Relaxed point defects in BeZn7TeSe7 (R3m)

Each is one defect in a periodic cell, named by the atoms that it adds and removes. Nearby atoms may have rearranged, and its site needn't be the most stable one. Unless it was free, the lattice is the bulk crystal's, which may come from another functional.

Zn in place of one Te atom (Be4Se28Te3Zn29, charge -2), relaxed in r2SCAN:
64
Lattice="0 9.2529 6.5417 8.0133 -4.6265 6.5417 8.0133 4.6265 -6.5417" pbc="T T T"
Se 8.01 4.626 -4.202
Zn 11.914 2.374 -3.272
Zn 7.973 2.323 -3.239
Zn 6.037 5.773 -3.216
Zn 9.984 5.814 -3.24
Te 4.024 2.309 -0.84
Te 8.024 9.231 -0.838
Se 7.962 2.236 -0.744
Te 11.971 2.337 -0.731
Se 5.91 5.841 -0.729
Se 10.061 5.868 -0.744
Be 7.979 0.032 0.039
Be 16.015 0.004 -0.002
Be 4.013 6.941 0.018
Be 11.982 6.958 0.037
Zn 9.863 3.56 0.067
Zn 6.065 3.541 0.198
Zn 7.983 6.846 0.203
Se 3.949 0.025 2.44
Se 7.998 0.016 2.359
Se 4.004 6.943 2.351
Se 12.001 6.946 2.358
Se 9.967 10.44 2.445
Se 12.078 -0.062 2.46
Se 10.144 3.4 2.481
Se 2.036 3.496 2.48
Se 14.107 3.459 2.46
Se 6.008 10.36 2.481
Se 6.156 3.54 2.607
Se 8.032 6.766 2.617
Zn 5.955 1.215 3.244
Zn 10.077 1.081 3.281
Zn 4.098 4.614 3.29
Zn 12.118 4.616 3.286
Zn 6.071 8.015 3.298
Zn 9.944 8.109 3.254
Zn 8.782 4.242 4.258
Se 5.782 1.154 5.736
Se 1.869 8.172 5.707
Se 9.9 8.298 5.745
Se 8.027 -2.434 5.753
Se 10.163 1.154 5.757
Zn 7.931 2.382 5.829
Se 3.982 4.525 5.802
Se 12.082 4.502 5.765
Se 14.134 8.138 5.757
Se 6.089 8.165 5.806
Zn 9.89 5.832 5.931
Zn 7.809 4.708 6.317
Zn 2.078 5.852 6.544
Zn 3.983 9.148 6.541
Zn 6.111 -1.121 6.566
Zn 9.957 -1.133 6.588
Zn 13.968 5.811 6.589
Zn 12.041 9.144 6.568
Zn 5.904 5.845 6.738
Se 7.994 2.39 8.774
Se 9.951 5.768 8.778
Se 5.895 5.85 9.187
Zn 8.061 0.133 9.658
Zn 9.963 3.498 9.72
Zn 11.943 6.839 9.657
Zn 6.041 3.464 9.771
Zn 8.033 6.919 9.767

Zn in place of one Te atom (Be4Se28Te3Zn29, charge -4), relaxed in r2SCAN:
64
Lattice="0 9.2529 6.5417 8.0133 -4.6265 6.5417 8.0133 4.6265 -6.5417" pbc="T T T"
Se 8.004 4.634 -4.211
Te 12.032 2.313 -0.873
Te 4.013 2.281 -0.83
Se 8.023 2.262 -0.798
Se 5.905 5.846 -0.782
Se 10.075 5.809 -0.796
Te 8.045 9.27 -0.828
Be 0.008 -0.005 0.006
Be 7.972 0.081 -0.024
Zn 6.089 3.526 0.006
Zn 8.008 6.85 0.008
Be 11.944 6.939 -0.027
Zn 9.979 3.495 0.126
Se 4.008 -0.034 2.439
Se 8.007 0.023 2.359
Se 1.964 3.446 2.441
Se 5.92 3.429 2.403
Se 4.025 6.93 2.372
Se 11.999 6.934 2.36
Se 8.004 7.033 2.404
Se 10.044 10.423 2.437
Se 6.012 10.455 2.441
Se 11.987 0.047 2.475
Se 13.971 3.477 2.468
Se 9.871 3.557 2.532
Zn 2.02 1.136 3.264
Zn 5.997 1.156 3.295
Zn 14.017 1.163 3.277
Zn 9.98 1.264 3.348
Zn 3.97 4.583 3.339
Zn 11.916 4.603 3.345
Zn 6.034 8.148 3.337
Zn 10.009 8.105 3.294
Zn 8.039 11.565 3.263
Zn 7.325 5.013 3.779
Zn 9.021 4.095 5.203
Se 8.017 -2.434 5.78
Se 5.797 1.173 5.773
Se 10.099 1.243 5.818
Se 4.087 4.452 5.781
Se 11.985 4.504 5.814
Se 1.926 8.144 5.774
Se 6.203 8.124 5.78
Se 14.13 8.152 5.779
Se 9.9 8.31 5.771
Zn 7.021 5.191 6.195
Zn 9.971 -1.059 6.533
Be 11.991 2.333 6.543
Zn 2.204 5.763 6.526
Zn 13.911 5.771 6.534
Zn 4.125 9.094 6.527
Zn 6.087 -1.114 6.573
Zn 7.594 2.785 6.569
Zn 9.354 5.984 6.586
Zn 12.034 9.177 6.582
Se 6.094 5.735 8.808
Se 8.007 2.303 9.038
Se 10.023 5.8 9.037
Zn 4.151 6.852 9.649
Zn 7.986 0.002 9.704
Zn 12.008 6.966 9.702
Zn 6.022 3.521 9.805
Zn 10.021 3.47 9.804
Zn 7.974 6.904 9.807

Zn in place of one Te atom (Be4Se28Te3Zn29, charge +3, atomic moments summing to 0.5 μB), relaxed in r2SCAN:
64
Lattice="0 9.2529 6.5417 8.0133 -4.6265 6.5417 8.0133 4.6265 -6.5417" pbc="T T T"
Be 8.005 4.632 -6.503
Se 8.014 4.626 -4.203
Zn 8.019 2.328 -3.277
Zn 6.031 5.77 -3.272
Zn 10.007 5.771 -3.277
Te 3.99 2.304 -0.866
Te 12.036 2.304 -0.865
Te 8.013 9.272 -0.865
Se 8.012 2.187 -0.787
Se 5.898 5.847 -0.783
Se 10.125 5.847 -0.787
Be 8.005 0.012 0.015
Zn 6.092 3.515 -0.001
Zn 9.936 3.516 0
Zn 8.015 6.846 -0.002
Be 4.011 6.937 0.008
Be 12.005 6.941 0.015
Se 8.013 0.004 2.323
Se 4.01 6.938 2.319
Se 12.015 6.938 2.323
Se 4.025 0.021 2.432
Se 12.009 0.022 2.429
Se 2.029 3.472 2.432
Se 13.999 3.467 2.429
Se 6.021 10.386 2.432
Se 10.007 10.383 2.433
Se 5.994 3.459 2.473
Se 10.031 3.461 2.473
Se 8.014 6.959 2.472
Zn 8.012 4.627 2.795
Zn 10.001 1.134 3.248
Zn 4.004 4.656 3.246
Zn 12.031 4.652 3.248
Zn 5.983 8.083 3.246
Zn 6.037 1.133 3.258
Zn 10.05 8.084 3.258
Zn 8.024 -2.202 3.369
Zn 2.107 8.036 3.38
Zn 13.932 8.03 3.369
Se 5.917 1.274 5.745
Se 10.108 1.271 5.735
Se 4.05 4.496 5.738
Se 11.968 4.49 5.736
Se 6.145 8.123 5.738
Se 9.868 8.118 5.746
Se 8.01 -2.415 5.794
Se 1.902 8.155 5.802
Se 14.111 8.15 5.794
Zn 6.095 -1.082 6.547
Zn 11.998 9.142 6.547
Zn 9.932 -1.083 6.551
Zn 8.016 2.064 6.572
Zn 2.102 5.825 6.551
Zn 13.919 5.821 6.551
Zn 5.761 5.927 6.588
Zn 10.235 5.906 6.572
Zn 4.02 9.147 6.55
Zn 8.026 4.618 7.635
Se 8.017 2.385 9.008
Se 6.081 5.742 9.004
Se 9.956 5.743 9.007
Zn 8.014 -0.106 9.68
Zn 3.92 6.99 9.679
Zn 12.112 6.991 9.68

Zn in place of one Te atom (Be4Se28Te3Zn29, charge -1, atomic moments summing to 0.6 μB), loosely relaxed in r2SCAN:
64
Lattice="0 9.2529 6.5417 8.0133 -4.6265 6.5417 8.0133 4.6265 -6.5417" pbc="T T T"
Se 8.016 4.627 -4.211
Zn 7.965 2.322 -3.253
Zn 11.893 2.386 -3.261
Zn 9.987 5.822 -3.252
Zn 6.041 5.768 -3.235
Se 7.971 2.216 -0.756
Te 4.031 2.335 -0.834
Se 10.084 5.868 -0.754
Te 8.004 9.222 -0.834
Te 11.964 2.345 -0.722
Se 5.924 5.833 -0.736
Be 7.971 0.01 0.029
Be 16.011 0.008 -0.009
Be 4.028 6.93 0.008
Be 11.993 6.977 0.027
Zn 9.853 3.564 0.063
Zn 6.104 3.536 0.206
Zn 8.005 6.822 0.204
Se 8.006 0.007 2.339
Se 4.02 6.932 2.332
Se 12.011 6.943 2.338
Se 12.073 -0.062 2.44
Se 14.103 3.458 2.44
Se 3.961 0.037 2.451
Se 10.112 3.417 2.481
Se 2.047 3.509 2.468
Se 6 10.351 2.468
Se 9.962 10.429 2.452
Se 6.194 3.54 2.643
Se 8.048 6.743 2.645
Zn 10.075 1.088 3.235
Zn 5.982 1.202 3.242
Zn 12.109 4.612 3.239
Zn 9.967 8.098 3.247
Zn 4.109 4.615 3.3
Zn 6.071 8.012 3.3
Zn 8.617 4.288 4.145
Se 8.023 -2.429 5.739
Se 5.857 1.216 5.733
Se 10.167 1.174 5.725
Se 12.068 4.492 5.731
Se 14.129 8.144 5.736
Se 1.868 8.172 5.703
Se 9.887 8.196 5.739
Se 3.964 4.537 5.797
Se 6.068 8.185 5.796
Zn 8.033 2.34 6.123
Zn 9.98 5.748 6.145
Zn 7.755 4.751 6.321
Zn 6.116 -1.095 6.542
Zn 12.021 9.128 6.542
Zn 9.942 -1.129 6.579
Zn 13.958 5.832 6.578
Zn 2.053 5.854 6.551
Zn 3.966 9.17 6.55
Zn 5.845 5.887 6.732
Se 8.004 2.397 8.784
Se 9.94 5.755 8.789
Se 5.875 5.863 9.18
Zn 8.06 0.103 9.658
Zn 10.005 3.478 9.729
Zn 11.958 6.851 9.66
Zn 6.016 3.487 9.759
Zn 7.999 6.929 9.763

Zn in place of one Te atom (Be4Se28Te3Zn29, charge -3, atomic moments summing to 0.5 μB), relaxed in r2SCAN:
64
Lattice="0 9.2529 6.5417 8.0133 -4.6265 6.5417 8.0133 4.6265 -6.5417" pbc="T T T"
Se 8 4.623 -4.221
Zn 8.051 2.318 -3.266
Zn 6.021 5.802 -3.253
Zn 10.01 5.736 -3.244
Te 12.02 2.346 -0.873
Te 8.003 9.271 -0.851
Te 4.052 2.263 -0.84
Se 8.052 2.293 -0.771
Se 10.083 5.816 -0.762
Se 5.923 5.875 -0.764
Be 8.035 0.124 0.001
Zn 6.11 3.56 0.005
Be 3.99 6.941 0.035
Be 11.946 6.954 -0.012
Zn 8.026 6.877 0.102
Zn 9.974 3.534 0.212
Se 3.986 -0.066 2.445
Se 8.031 0.029 2.364
Se 1.885 3.412 2.432
Se 5.814 3.356 2.404
Se 4.029 6.909 2.378
Se 12.002 6.937 2.354
Se 6.04 10.433 2.435
Se 10.028 10.388 2.438
Se 12.028 0.036 2.456
Se 13.944 3.487 2.466
Se 8.011 6.865 2.5
Se 9.838 3.566 2.654
Zn 5.988 1.092 3.309
Zn 10.029 1.241 3.331
Zn 3.849 4.555 3.311
Zn 6.095 8.117 3.289
Zn 9.975 8.069 3.294
Zn 11.91 4.618 3.357
Zn 6.715 4.838 4.1
Zn 8.818 4.27 5.116
Se 14.146 8.159 5.718
Se 8.001 -2.443 5.751
Se 10.179 1.127 5.81
Se 5.856 1.209 5.782
Se 4.015 4.444 5.755
Se 1.92 8.133 5.751
Se 6.233 8.231 5.767
Se 9.948 8.322 5.782
Se 11.944 4.527 5.851
Zn 7.984 2.467 6.328
Zn 7.146 5.822 6.259
Zn 9.973 -1.167 6.541
Zn 2.144 5.764 6.533
Zn 13.898 5.81 6.538
Zn 4.087 9.087 6.547
Be 0.005 9.24 6.528
Zn 6.085 -1.097 6.568
Zn 9.628 5.952 6.581
Zn 12.083 9.208 6.558
Se 6.12 5.751 8.745
Se 8.021 2.339 8.888
Se 10.048 5.795 9.028
Zn 4.128 6.818 9.629
Zn 7.944 0.051 9.668
Zn 6.027 3.514 9.727
Zn 12.047 6.958 9.688
Zn 10.026 3.454 9.782
Zn 7.996 6.918 9.78

Be in place of one Se atom (Be5Se27Te4Zn28, charge +2), relaxed in r2SCAN:
64
Lattice="0 9.2529 6.5417 8.0133 -4.6265 6.5417 8.0133 4.6265 -6.5417" pbc="T T T"
Se 8.046 4.591 -4.204
Zn 8.009 2.305 -3.251
Zn 6.048 5.715 -3.234
Te 8.057 9.239 -0.879
Se 8.04 2.162 -0.753
Te 4.022 2.287 -0.8
Te 12.012 2.35 -0.81
Se 5.858 5.823 -0.748
Se 10.019 5.81 -0.75
Zn 6.136 3.493 -0.075
Zn 7.925 6.847 0.037
Be 7.982 -0.023 0.06
Zn 9.913 3.502 0.111
Zn 4.055 -0.087 0.166
Zn 14.199 2.989 0.225
Zn 9.872 10.639 0.159
Be 11.455 7.12 0.257
Se 3.955 6.931 2.327
Se 8.026 -0.033 2.371
Se 12.066 -0.039 2.434
Se 1.948 3.424 2.446
Se 11.943 6.914 2.387
Se 6 3.449 2.542
Se 9.965 3.417 2.507
Se 14.005 3.444 2.529
Se 7.964 7.013 2.458
Se 6.02 10.391 2.455
Se 10.058 10.42 2.513
Se 4.169 0.107 2.621
Zn 3.902 4.631 3.136
Zn 8.032 4.725 3.14
Zn 4.048 -2.232 3.174
Zn 2.036 1.108 3.265
Zn 10.06 1.054 3.258
Zn 11.949 4.581 3.27
Zn 5.935 8.101 3.302
Zn 9.979 8.096 3.337
Zn 6.307 1.119 3.749
Be 6.097 3.286 4.821
Se 8.107 -2.524 5.735
Se 10.056 1.189 5.725
Se 4.211 4.259 5.692
Te 8.043 4.593 5.727
Se 14.145 8.12 5.728
Se 1.948 8.177 5.72
Se 12.037 4.479 5.757
Se 6.09 8.142 5.791
Se 9.893 8.14 5.799
Zn 7.692 1.924 6.032
Zn 12.047 9.134 6.54
Be 0.041 9.185 6.543
Zn 9.959 -1.102 6.567
Be 11.942 2.296 6.557
Zn 13.972 5.811 6.567
Zn 10.241 5.863 6.618
Zn 5.993 5.873 6.653
Se 7.893 2.261 8.691
Se 10.004 5.735 9.008
Se 5.99 5.751 9.041
Zn 8.007 0.067 9.639
Zn 9.896 3.375 9.692
Zn 12.026 6.905 9.719
Zn 6.032 3.403 9.778
Zn 8.009 6.917 9.778

Be in place of one Se atom (Be5Se27Te4Zn28, charge +4), loosely relaxed in r2SCAN:
64
Lattice="0 9.2529 6.5417 8.0133 -4.6265 6.5417 8.0133 4.6265 -6.5417" pbc="T T T"
Se 7.995 4.577 -4.198
Zn 9.936 5.745 -3.254
Zn 6.023 5.717 -3.234
Se 8.053 2.147 -0.762
Te 4.04 2.253 -0.805
Te 12.023 2.355 -0.819
Se 5.924 5.835 -0.75
Se 10.057 5.804 -0.759
Te 8.016 9.213 -0.814
Zn 6.152 3.511 -0.241
Be 4.036 6.901 0.012
Be 8.016 13.819 0.018
Zn 9.922 3.492 0.077
Zn 7.981 6.822 0.078
Zn 9.863 10.612 0.164
Zn 14.193 2.901 0.271
Be 11.446 7.138 0.256
Se 8.08 -0.085 2.298
Se 3.978 6.942 2.327
Se 12.042 -0.043 2.447
Se 1.914 3.397 2.438
Se 11.967 6.913 2.364
Se 3.934 -0.037 2.473
Se 10.017 3.402 2.477
Se 13.995 3.44 2.539
Se 7.97 6.932 2.495
Se 6.005 10.376 2.464
Se 10.019 10.371 2.515
Se 5.936 3.439 2.606
Zn 6.024 1.003 2.651
Zn 8.114 4.643 3.096
Zn 3.768 4.683 3.128
Zn 10.062 1.094 3.231
Zn 11.971 4.599 3.281
Zn 1.998 8.063 3.305
Zn 5.964 8.093 3.284
Zn 9.981 8.056 3.314
Zn 13.952 8.081 3.318
Zn 7.994 11.538 3.279
Be 5.916 3.914 4.705
Se 8.101 -2.53 5.736
Se 10.235 1.111 5.723
Se 4.052 4.407 5.725
Te 7.959 4.542 5.737
Se 12.009 4.463 5.754
Se 6.11 8.13 5.768
Se 9.912 8.123 5.762
Se 14.113 8.122 5.773
Se 1.901 8.161 5.762
Be 8.036 9.19 6.539
Zn 9.969 -1.185 6.575
Zn 13.931 5.807 6.582
Zn 10.262 5.894 6.617
Zn 4.004 9.092 6.577
Zn 12.025 9.152 6.555
Zn 5.919 5.926 6.706
Zn 8.59 2.318 6.843
Se 9.999 5.73 8.997
Se 7.963 2.288 9.08
Se 5.994 5.747 9.057
Zn 7.994 -0.036 9.733
Zn 4.009 6.906 9.724
Zn 12.021 6.899 9.707
Zn 8.012 6.874 9.802

Be in place of one Se atom (Be5Se27Te4Zn28, charge -2), loosely relaxed in r2SCAN:
64
Lattice="0 9.2529 6.5417 8.0133 -4.6265 6.5417 8.0133 4.6265 -6.5417" pbc="T T T"
Se 8.024 4.586 -4.245
Zn 6.079 5.742 -3.289
Zn 3.978 2.307 -3.216
Te 8.176 9.135 -1.222
Te 11.975 2.231 -0.877
Se 7.986 2.162 -0.806
Se 5.94 5.841 -0.795
Te 3.743 2.483 -0.619
Se 10.177 5.708 -0.644
Zn 8.096 6.825 -0.053
Zn 6.109 10.384 -0.087
Be 7.983 -0.009 0.02
Zn 6.036 3.461 -0.015
Be 12.016 6.896 0.025
Be 4.057 7.032 0.009
Zn 3.952 0.004 0.052
Zn 9.918 3.422 0.104
Zn 2.109 4.168 1.062
Se 12.021 6.938 2.343
Se 4.084 6.994 2.299
Se 8.017 -0.051 2.358
Se 6.084 3.439 2.429
Se 13.874 3.404 2.368
Se 8.014 6.988 2.401
Se 6.001 10.432 2.417
Se 9.975 10.371 2.36
Se 3.966 0.001 2.486
Se 12.027 -0.034 2.479
Se 9.997 3.398 2.53
Zn 3.903 4.449 2.967
Zn 8.026 4.667 3.129
Be 1.867 3.546 3.152
Zn 11.988 4.629 3.249
Zn 2.045 8.041 3.235
Zn 8.008 11.58 3.223
Zn 6.003 1.119 3.261
Zn 10.015 1.068 3.341
Zn 1.993 1.416 3.273
Zn 6.019 8.141 3.264
Zn 10.027 8.09 3.256
Zn 8.003 -2.369 3.361
Se 4.06 4.443 5.693
Se 12.092 4.557 5.732
Te 8.029 4.706 5.688
Se 1.91 8.122 5.732
Se 14.136 8.103 5.737
Se 8.047 -2.495 5.788
Se 5.938 1.172 5.76
Se 10.171 1.325 5.829
Se 6.061 8.207 5.76
Se 9.899 8.155 5.757
Zn 6.11 -1.222 6.463
Zn 8.007 2.284 6.538
Zn 2.125 5.762 6.451
Zn 5.887 5.848 6.534
Be 15.995 9.251 6.53
Zn 10.159 5.837 6.587
Zn 12.042 9.091 6.584
Zn 8.018 -0.137 9.012
Se 7.965 2.382 8.965
Se 5.987 5.798 8.97
Se 10.025 5.767 9.012
Zn 3.957 6.931 9.642
Zn 5.986 3.498 9.797

Be in place of one Se atom (Be5Se27Te4Zn28, charge -4), loosely relaxed in r2SCAN:
64
Lattice="0 9.2529 6.5417 8.0133 -4.6265 6.5417 8.0133 4.6265 -6.5417" pbc="T T T"
Se 7.938 4.57 -4.221
Zn 9.778 6.16 -3.282
Zn 7.994 2.326 -3.25
Te 8.056 9.237 -1.029
Te 11.992 2.314 -0.826
Te 3.811 2.429 -0.752
Se 5.896 5.871 -0.768
Se 7.938 2.224 -0.748
Se 10.106 5.84 -0.689
Be 7.966 0.033 0.036
Zn 9.891 3.532 0.039
Zn 8.02 6.924 0.043
Zn 6.05 10.395 0.002
Zn 10.04 10.423 0.045
Zn 3.944 0.008 0.097
Zn 5.972 3.532 0.094
Be 11.995 6.959 0.063
Be 2.637 3.114 2.141
Se 7.97 0.034 2.348
Se 4.024 7.04 2.322
Se 12.048 6.929 2.375
Se 6.04 10.401 2.437
Se 3.925 0.002 2.519
Se 11.998 -0.014 2.461
Se 5.96 3.547 2.516
Se 10.063 3.478 2.456
Se 14.176 3.489 2.496
Se 8.014 6.958 2.49
Se 10.008 10.409 2.493
Zn 0.903 4.122 2.861
Zn 8.022 4.578 3.12
Zn 14.01 1.189 3.24
Zn 12.139 4.56 3.227
Zn 8.002 -2.292 3.26
Zn 5.915 1.217 3.255
Zn 10 1.172 3.262
Zn 3.561 4.652 3.273
Zn 5.995 8.119 3.286
Zn 10.043 8.086 3.276
Zn 4.079 11.53 3.274
Se 7.942 -2.47 5.707
Se 10.125 1.3 5.707
Se 12.045 4.545 5.743
Te 8.005 4.657 5.711
Se 14.11 8.127 5.742
Se 5.9 1.226 5.789
Se 1.877 8.161 5.773
Se 6.057 8.215 5.79
Se 9.886 8.178 5.78
Se 4.009 4.532 5.856
Zn 6.083 -1.126 6.632
Zn 8.034 2.24 6.626
Be 12.008 2.37 6.553
Zn 10.117 5.827 6.569
Zn 5.905 5.872 6.579
Zn 12.035 9.154 6.573
Be 15.976 9.243 6.553
Zn 9.601 -0.926 6.919
Se 8.079 2.184 9.033
Se 6.037 5.747 8.998
Se 10.023 5.819 9
Zn 4.063 6.956 9.669
Zn 6.13 3.407 9.768
Zn 9.99 3.474 9.78

Be in place of one Se atom (Be5Se27Te4Zn28, charge +3, atomic moments summing to 0.4 μB), relaxed in r2SCAN:
64
Lattice="0 9.2529 6.5417 8.0133 -4.6265 6.5417 8.0133 4.6265 -6.5417" pbc="T T T"
Se 8.006 4.59 -4.202
Zn 9.983 5.735 -3.269
Zn 6.024 5.73 -3.245
Se 8.041 2.144 -0.774
Te 4.03 2.248 -0.846
Te 12.014 2.337 -0.826
Se 5.909 5.828 -0.766
Se 10.037 5.793 -0.759
Te 8.032 9.212 -0.827
Zn 6.132 3.489 -0.183
Zn 1.965 3.441 0.034
Be 4.027 6.909 0.01
Be 8.024 13.822 0.016
Zn 9.913 3.482 0.08
Zn 7.965 6.818 0.067
Zn 14.19 2.94 0.236
Be 11.464 7.114 0.238
Zn 9.865 10.616 0.158
Se 3.97 6.959 2.329
Se 7.998 -0.022 2.357
Se 12.035 -0.029 2.44
Se 1.952 3.411 2.44
Se 5.962 3.538 2.424
Se 11.954 6.919 2.373
Se 4.04 0.052 2.532
Se 9.993 3.409 2.483
Se 14 3.457 2.517
Se 7.977 6.981 2.485
Se 6.003 10.383 2.457
Se 10.041 10.398 2.509
Zn 3.856 4.678 3.133
Zn 8.064 4.678 3.065
Zn 10.024 1.075 3.227
Zn 6.073 1.175 3.281
Zn 11.959 4.595 3.272
Zn 1.988 8.076 3.298
Zn 5.954 8.098 3.301
Zn 9.983 8.085 3.338
Zn 13.956 8.092 3.301
Zn 7.996 11.546 3.275
Be 5.979 3.327 4.672
Se 8.1 -2.527 5.725
Se 10.223 1.114 5.724
Se 4.161 4.278 5.667
Te 7.935 4.537 5.679
Se 12.014 4.469 5.748
Se 6.094 8.113 5.783
Se 9.88 8.125 5.792
Se 14.118 8.121 5.764
Se 1.932 8.176 5.776
Zn 10.197 5.848 6.571
Zn 13.939 5.804 6.575
Zn 4.044 9.134 6.643
Zn 12.015 9.131 6.551
Be 7.98 9.215 6.585
Zn 5.908 5.864 6.662
Zn 8.506 2.315 6.76
Se 7.961 2.293 9.042
Se 9.973 5.739 8.968
Se 5.986 5.758 9.035
Zn 8.015 -0.029 9.709
Zn 11.999 6.901 9.674
Zn 4.028 6.98 9.704
Zn 7.998 6.923 9.777

Be in place of one Se atom (Be5Se27Te4Zn28, charge -1, atomic moments summing to 0.6 μB), loosely relaxed in r2SCAN:
64
Lattice="0 9.2529 6.5417 8.0133 -4.6265 6.5417 8.0133 4.6265 -6.5417" pbc="T T T"
Be 8.03 4.62 -6.494
Se 8.099 4.654 -4.197
Zn 4.014 2.31 -3.263
Zn 8.009 2.345 -3.311
Zn 6.09 5.757 -3.283
Te 8.254 9.111 -1.316
Te 11.964 2.228 -0.879
Se 7.968 2.184 -0.805
Se 5.932 5.836 -0.79
Te 3.774 2.452 -0.658
Se 10.208 5.765 -0.706
Zn 8.087 6.823 -0.076
Zn 6.099 10.357 -0.137
Be 8.002 0.005 0.004
Zn 6.025 3.482 0.016
Be 4.014 6.929 0.047
Zn 9.914 3.456 0.052
Be 12.05 6.924 0.071
Zn 1.603 3.687 0.724
Se 8.057 -0.021 2.345
Se 4.022 6.851 2.344
Se 13.864 3.436 2.392
Se 12.016 6.941 2.382
Se 8.013 6.997 2.364
Se 6.025 10.401 2.381
Se 9.968 10.384 2.365
Se 4.033 0.004 2.46
Se 12.052 -0.014 2.479
Se 6.017 3.444 2.461
Se 9.976 3.434 2.483
Be 1.721 3.63 3.093
Zn 7.988 4.682 3.105
Zn 5.978 8.082 3.227
Zn 8.07 -2.309 3.342
Zn 6.063 1.126 3.271
Zn 10.042 1.116 3.346
Zn 2.203 1.443 3.27
Zn 3.854 4.304 3.275
Zn 11.954 4.633 3.281
Zn 2.067 8.04 3.259
Zn 10.014 8.1 3.266
Zn 13.985 8.149 3.28
Te 8.056 4.713 5.666
Se 6.096 8.2 5.735
Se 8.016 -2.446 5.827
Se 5.944 1.196 5.768
Se 10.136 1.214 5.827
Se 4.12 4.471 5.839
Se 12.083 4.495 5.763
Se 1.92 8.134 5.754
Se 14.172 8.107 5.761
Se 9.916 8.159 5.759
Zn 6.034 -1.172 6.496
Zn 8.044 2.295 6.494
Zn 2.138 5.773 6.464
Zn 10.173 5.839 6.586
Zn 5.973 5.879 6.598
Zn 12.054 9.089 6.589
Zn 4.005 9.237 6.556
Zn 7.931 0.051 8.945
Se 7.965 2.47 8.932
Se 6.028 5.837 9.029
Se 10.047 5.762 9.017
Zn 3.95 6.933 9.645

Be in place of one Se atom (Be5Se27Te4Zn28, charge -3, atomic moments summing to 0.5 μB), loosely relaxed in r2SCAN:
64
Lattice="0 9.2529 6.5417 8.0133 -4.6265 6.5417 8.0133 4.6265 -6.5417" pbc="T T T"
Se 7.997 4.557 -4.26
Zn 6.065 5.747 -3.303
Zn 3.997 2.292 -3.224
Te 8.12 9.185 -1.203
Te 11.986 2.244 -0.87
Se 7.987 2.177 -0.785
Se 5.944 5.845 -0.804
Te 3.77 2.464 -0.677
Se 10.185 5.742 -0.664
Zn 8.1 6.872 -0.075
Zn 3.964 0.001 0.038
Be 7.985 -0.001 0.031
Zn 6.025 3.475 0.002
Be 12.023 6.914 0.047
Zn 6.144 10.348 -0.003
Zn 9.934 3.465 0.085
Zn 2.095 3.968 0.998
Se 4.082 7.016 2.28
Se 8.008 -0.029 2.364
Se 13.895 3.419 2.379
Se 6.045 3.468 2.446
Se 12.024 6.929 2.365
Se 8.013 6.985 2.395
Se 9.972 10.372 2.374
Se 3.963 -0.01 2.473
Se 12.018 -0.034 2.47
Se 9.995 3.414 2.509
Se 5.99 10.424 2.467
Zn 3.822 4.513 2.98
Be 1.89 3.553 3.111
Zn 8.012 4.658 3.115
Zn 1.953 1.434 3.155
Zn 2.044 8.044 3.232
Zn 7.998 11.564 3.245
Zn 5.98 1.144 3.261
Zn 10.019 1.095 3.336
Zn 11.991 4.619 3.265
Zn 6.019 8.13 3.276
Zn 10.024 8.087 3.26
Zn 14.006 8.119 3.27
Zn 8.017 -2.352 3.36
Se 12.088 4.556 5.741
Te 8.028 4.694 5.681
Se 1.915 8.111 5.732
Se 14.124 8.087 5.745
Se 8.046 -2.515 5.783
Se 5.946 1.178 5.766
Se 10.186 1.29 5.8
Se 4.088 4.452 5.774
Se 6.076 8.189 5.778
Se 9.899 8.157 5.761
Zn 2.11 5.731 6.447
Zn 6.127 -1.218 6.48
Zn 8.05 2.265 6.526
Be 12.055 2.402 6.525
Be 15.981 9.226 6.51
Zn 5.902 5.833 6.588
Zn 10.152 5.825 6.576
Zn 12.047 9.101 6.579
Zn 8.078 -0.115 9.019
Se 7.97 2.399 8.955
Se 6.002 5.805 9.012
Se 10.02 5.774 9.002
Zn 3.958 6.931 9.646

Be in place of one Te atom (Be5Se28Te3Zn28, charge +4), loosely relaxed in r2SCAN:
64
Lattice="0 9.2529 6.5417 8.0133 -4.6265 6.5417 8.0133 4.6265 -6.5417" pbc="T T T"
Se 8.048 4.652 -4.2
Zn 8.054 2.36 -3.254
Zn 6.075 5.795 -3.241
Zn 10.015 5.785 -3.249
Te 4.051 2.339 -0.806
Te 12.048 2.345 -0.829
Se 10.147 5.865 -0.753
Te 8.046 9.258 -0.831
Se 8.09 2.211 -0.75
Se 5.945 5.909 -0.746
Zn 6.173 3.567 -0.289
Be 0.04 0.033 0.019
Be 8.057 0.016 0.025
Be 4.026 6.991 0.022
Zn 9.985 3.56 0.073
Zn 8.068 6.865 0.066
Be 11.95 6.914 0.13
Zn 14.196 3.147 0.178
Zn 9.829 10.711 0.169
Se 8.094 -0.011 2.312
Se 4.026 7.025 2.308
Se 4.007 0.012 2.449
Se 12.04 6.96 2.366
Se 12.079 0.029 2.461
Se 2.004 3.48 2.452
Se 10.067 3.464 2.526
Se 14.061 3.508 2.51
Se 8.025 6.993 2.517
Se 6.052 10.449 2.467
Se 10.068 10.426 2.506
Se 6.024 3.485 2.644
Zn 8.106 4.686 2.84
Zn 6.078 0.975 3.137
Zn 3.893 4.776 3.114
Zn 10.072 1.118 3.248
Zn 5.999 8.158 3.249
Zn 8.061 -2.279 3.262
Zn 12.059 4.677 3.273
Zn 2.052 8.119 3.267
Zn 10.073 8.103 3.278
Zn 14.007 8.091 3.325
Be 5.57 3.221 4.741
Se 8.117 -2.426 5.735
Se 5.933 1.343 5.725
Se 10.157 1.277 5.731
Se 4.123 4.487 5.719
Se 12.033 4.529 5.746
Se 1.944 8.247 5.739
Se 6.178 8.165 5.732
Se 9.922 8.163 5.749
Se 14.161 8.19 5.773
Zn 9.987 -1.06 6.575
Zn 13.979 5.871 6.58
Zn 4.068 9.174 6.571
Zn 12.059 9.175 6.574
Zn 8.102 1.917 6.702
Zn 10.439 6.031 6.674
Zn 5.702 6.065 6.709
Se 8.028 2.404 8.993
Se 6.089 5.765 9.002
Se 10.024 5.79 8.984
Zn 8.058 0.068 9.705
Zn 4.078 6.958 9.703
Zn 12.055 6.967 9.711
